Relaxed surfaces of La4Ti3O12 (P31c)

Miller indices refer to the conventional cell with roughly a = 5.5 Å, c = 17.8 Å. A slab's termination, or an adsorbate's site, needn't be the most stable one. Unless it was free, the lattice is the bulk crystal's, which may come from another functional.

A (0001) slab (8 La, 24 O and 6 Ti atoms), relaxed in r2SCAN with the first 18 atoms held:
38
Lattice="5.5838 0 0 -2.7919 4.8357 0 0 0 31.5836" pbc="T T F"
O 3.167 0.001 12.197
O 1.209 2.092 12.197
O 4 2.743 12.197
La 0 0 12.572
Ti 0 3.224 13.452
O -0.432 1.708 14.418
O 1.528 3.608 14.418
O -1.097 4.355 14.418
La 2.792 1.612 14.874
La 0 3.224 16.71
O 3.978 0.485 16.83
O 1.223 1.148 16.83
O 3.175 3.202 16.83
Ti 0 0 17.653
O -0.346 1.646 18.918
La 2.792 1.612 18.861
O 1.54 3.713 18.918
O -1.194 4.313 18.918
O 0.468 1.581 7.916
La 2.792 1.612 7.868
O -1.656 3.64 7.916
O 1.189 4.45 7.916
Ti 0 0 8.713
La 0 3.224 9.833
O 1.624 0.511 10.028
O 4.329 1.151 10.028
O 2.422 3.173 10.028
Ti 2.792 1.612 11.13
Ti 0 3.224 19.997
O 1.182 2.118 21.135
O -1.549 2.754 21.135
O 0.367 4.8 21.135
La 0 0 21.343
Ti 2.792 1.612 22.473
O 1.652 0.415 23.259
O 4.398 1.223 23.259
La 0 3.224 23.284
O 2.326 3.198 23.259

A (10-10) slab (24 La, 72 O and 18 Ti atoms), relaxed in r2SCAN with the first 50 atoms held:
114
Lattice="5.5838 0 0 0 17.7802 0 0 0 31.1932" pbc="T T F"
O 3.978 0.108 12.694
O 1.695 6.587 12.699
O 1.598 11.087 12.656
Ti 0 0.931 13.179
O 3.167 4.366 13.179
La 0 4.741 13.179
Ti 0 9.821 13.179
O 3.167 13.256 13.178
La 0 13.631 13.179
O 1.598 2.197 13.702
O 3.978 8.998 13.664
O 1.695 15.477 13.659
O 4.332 2.197 14.301
O 1.223 8.998 14.327
O 4.32 15.477 14.407
O 0.383 0.108 14.812
Ti 2.792 3.337 14.791
La 2.792 7.042 14.791
La 2.792 11.03 14.791
O 5.238 11.087 14.824
Ti 2.792 14.511 14.791
La 2.792 17.769 14.791
O 5.152 6.587 14.887
O 1.209 4.366 15.271
O 1.208 13.256 15.272
O 4 4.366 15.921
O 4.001 13.256 15.922
O 2.36 15.477 16.306
La 0 2.139 16.403
O 2.446 2.197 16.369
Ti 0 5.621 16.403
La 0 8.879 16.403
O 3.175 8.998 16.381
Ti 0 12.227 16.403
La 0 15.932 16.403
O 1.528 6.587 16.786
O 4.015 0.108 16.866
O 1.54 11.087 16.892
O 1.186 0.108 17.529
O 4.487 6.587 17.534
O 4.39 11.087 17.491
Ti 2.792 0.931 18.014
O 0.375 4.366 18.015
La 2.792 4.741 18.014
Ti 2.792 9.821 18.014
O 0.375 13.256 18.014
La 2.792 13.631 18.014
O 4.39 2.197 18.537
O 1.186 8.998 18.499
O 4.487 15.477 18.495
O 3.312 11.391 7.66
La 2.709 13.581 8.364
O 1.042 9.233 8.475
Ti 2.67 9.99 8.565
O 0.485 13.065 8.601
O 4.27 15.385 8.844
O 0.431 2.108 9.139
O 3.993 9.037 9.418
O 1.383 15.586 9.46
La 5.485 17.659 9.683
Ti 5.507 14.481 9.815
La 0.022 7.304 9.874
La 5.457 11.105 9.861
O 3.36 0.283 10.113
O 2.272 6.899 10.129
O 2.286 10.932 10.122
Ti 5.415 3.378 10.224
O 3.757 4.151 10.245
O 3.943 13.085 10.325
O 1.092 4.518 10.921
O 1.293 13.335 11.138
Ti 2.737 5.647 11.4
O 5.039 15.33 11.448
La 2.732 2.03 11.501
O 0.357 8.975 11.502
La 2.776 16.016 11.451
La 2.779 8.886 11.643
Ti 2.751 12.28 11.632
O 4.352 6.479 11.733
O 5.186 2.424 11.756
O 1.111 0.173 11.88
O 4.349 11.073 12.055
O 1.557 2.183 19.138
O 3.903 9.063 19.314
O 2.395 11.314 19.437
O 1.561 15.369 19.46
Ti 5.543 3.39 19.561
La 5.571 17.776 19.55
O 3.149 0.085 19.691
O 2.247 6.44 19.745
La 5.568 7.126 19.743
La 5.524 10.92 19.692
Ti 5.529 14.538 19.793
O 4.084 4.445 20.055
O 3.884 13.408 20.272
O 1.151 4.195 20.868
O 0.966 13.041 20.948
Ti 2.623 12.268 20.969
O 5.078 2.042 21.072
O 0.568 9.173 21.08
O 5.064 15.789 21.064
La 2.665 2.215 21.332
La 2.814 16.194 21.319
Ti 2.716 5.591 21.379
La 2.693 8.769 21.51
O 4.175 6.696 21.733
O 1.201 0.147 21.775
O 3.222 10.998 22.054
O 1.479 6.495 22.349
Ti 5.462 1.099 22.628
O 3.277 4.175 22.592
O 3.834 0.343 22.718
La 5.501 4.691 22.829
O 0.52 2.5 23.533

A (11-20) slab (32 La, 96 O and 24 Ti atoms), relaxed in r2SCAN with the first 60 atoms held:
152
Lattice="9.6714 0 0 0 17.7802 0 0 0 26.5023" pbc="T T F"
O 7.963 6.587 11.444
O 1.708 15.477 11.444
O 1.646 2.197 11.529
O 8.026 11.087 11.529
Ti 0 0.931 11.875
La 6.448 2.139 11.875
Ti 3.224 3.337 11.875
La 0 4.741 11.875
Ti 6.448 5.621 11.875
La 3.224 7.042 11.875
La 6.448 8.879 11.875
Ti 0 9.821 11.875
La 3.224 11.03 11.875
Ti 6.448 12.227 11.875
La 0 13.631 11.875
Ti 3.224 14.511 11.875
La 6.448 15.932 11.875
La 3.224 17.769 11.875
O 8.038 0.108 12.258
O 4.835 4.366 12.251
O 1.633 8.998 12.258
O 4.836 13.256 12.251
O 1.148 0.108 13.099
O 5.321 0.108 13.061
O 2.093 4.366 13.083
O 7.579 4.366 13.084
O 4.351 8.998 13.061
O 8.523 8.998 13.099
O 2.092 13.256 13.084
O 7.578 13.256 13.083
O 3.713 2.197 13.415
O 6.064 6.587 13.404
O 5.958 11.087 13.415
O 3.608 15.477 13.404
O 9.148 2.197 13.474
O 0.523 11.087 13.474
O 0.48 6.587 13.571
O 9.191 15.477 13.571
O 3.127 6.587 14.236
O 6.544 15.477 14.236
O 6.481 2.197 14.321
O 3.19 11.087 14.321
Ti 4.836 0.931 14.667
La 1.612 2.139 14.667
Ti 8.059 3.337 14.667
La 4.836 4.741 14.667
Ti 1.612 5.621 14.667
La 8.059 7.042 14.667
La 1.612 8.879 14.667
Ti 4.836 9.821 14.667
La 8.059 11.03 14.667
Ti 1.612 12.227 14.667
La 4.836 13.631 14.667
Ti 8.059 14.511 14.667
La 1.612 15.932 14.667
La 8.059 17.769 14.667
O -0.001 4.366 15.043
O 0.001 13.256 15.043
O 3.202 0.108 15.05
O 6.469 8.998 15.05
O 9.04 2.185 8.109
O 7.182 4.922 8.072
O 3.003 5.799 8.122
O 0.42 7.146 8.136
O 0.632 11.075 8.109
O 2.489 13.812 8.072
O 6.668 14.689 8.122
O 9.252 16.037 8.136
O 3.756 2.506 8.214
O 5.915 11.396 8.214
O 6.396 2.27 8.801
O 3.275 11.16 8.801
La 4.799 4.554 8.929
Ti 1.419 5.822 8.944
La 4.872 13.444 8.929
Ti 8.253 14.712 8.944
Ti 7.898 3.471 8.964
Ti 1.773 12.361 8.964
La 8.086 0.249 9.07
La 7.96 6.979 9.132
La 1.585 9.139 9.07
La 1.712 15.869 9.132
Ti 4.676 1.21 9.179
La 1.498 2.294 9.171
Ti 4.996 10.1 9.179
La 8.174 11.184 9.171
O 3.177 0.087 9.282
O 6.495 8.977 9.282
O 0.041 4.535 9.358
O 9.631 13.425 9.358
O 5.969 0.05 10.103
O 3.702 8.94 10.103
O 0.536 0.15 10.215
O 9.135 9.041 10.215
O 2.748 4.257 10.317
O 6.923 13.147 10.317
O 6.915 4.228 10.516
O 1.405 6.664 10.544
O 2.756 13.118 10.516
O 8.266 15.554 10.544
O 8.633 2.252 10.724
O 5.369 6.562 10.675
O 1.038 11.142 10.724
O 4.303 15.452 10.675
O 4.297 2.035 10.795
O 5.374 10.925 10.795
O 2.76 4.291 15.691
O 6.887 4.626 15.719
O 6.911 13.181 15.691
O 2.784 13.516 15.719
O 0.517 0.16 15.841
O 9.154 9.05 15.841
O 6.019 0.076 15.859
O 3.652 8.966 15.859
O 8.471 2.338 16.228
O 1.241 6.594 16.202
O 1.2 11.228 16.228
O 8.431 15.484 16.202
O 4.168 2.058 16.388
O 5.503 10.948 16.388
O 7.929 6.543 17.075
O 1.742 15.434 17.075
O 1.441 2.513 17.249
O 8.23 11.403 17.249
Ti 3.136 3.626 17.351
La 0.023 4.681 17.435
Ti 6.565 5.362 17.448
O 5.268 6.737 17.355
Ti 6.536 12.516 17.351
La 9.648 13.571 17.435
Ti 3.106 14.252 17.448
O 4.404 15.627 17.355
Ti 0.129 0.922 17.484
La 6.389 8.826 17.522
Ti 9.542 9.812 17.484
La 3.283 17.716 17.522
La 6.36 2.05 17.575
O 4.898 4.149 17.638
La 3.311 10.94 17.575
O 4.773 13.039 17.638
La 3.048 7.364 17.822
La 6.623 16.254 17.822
O 8.118 0.339 17.957
O 1.553 9.229 17.957
O 2.262 4.918 18.31
O 7.41 13.809 18.31
O 7.569 4.208 18.444
O 2.102 13.099 18.444
O 1.228 0.189 18.605
O 5.295 0.282 18.591
O 8.443 9.079 18.605
O 4.376 9.172 18.591
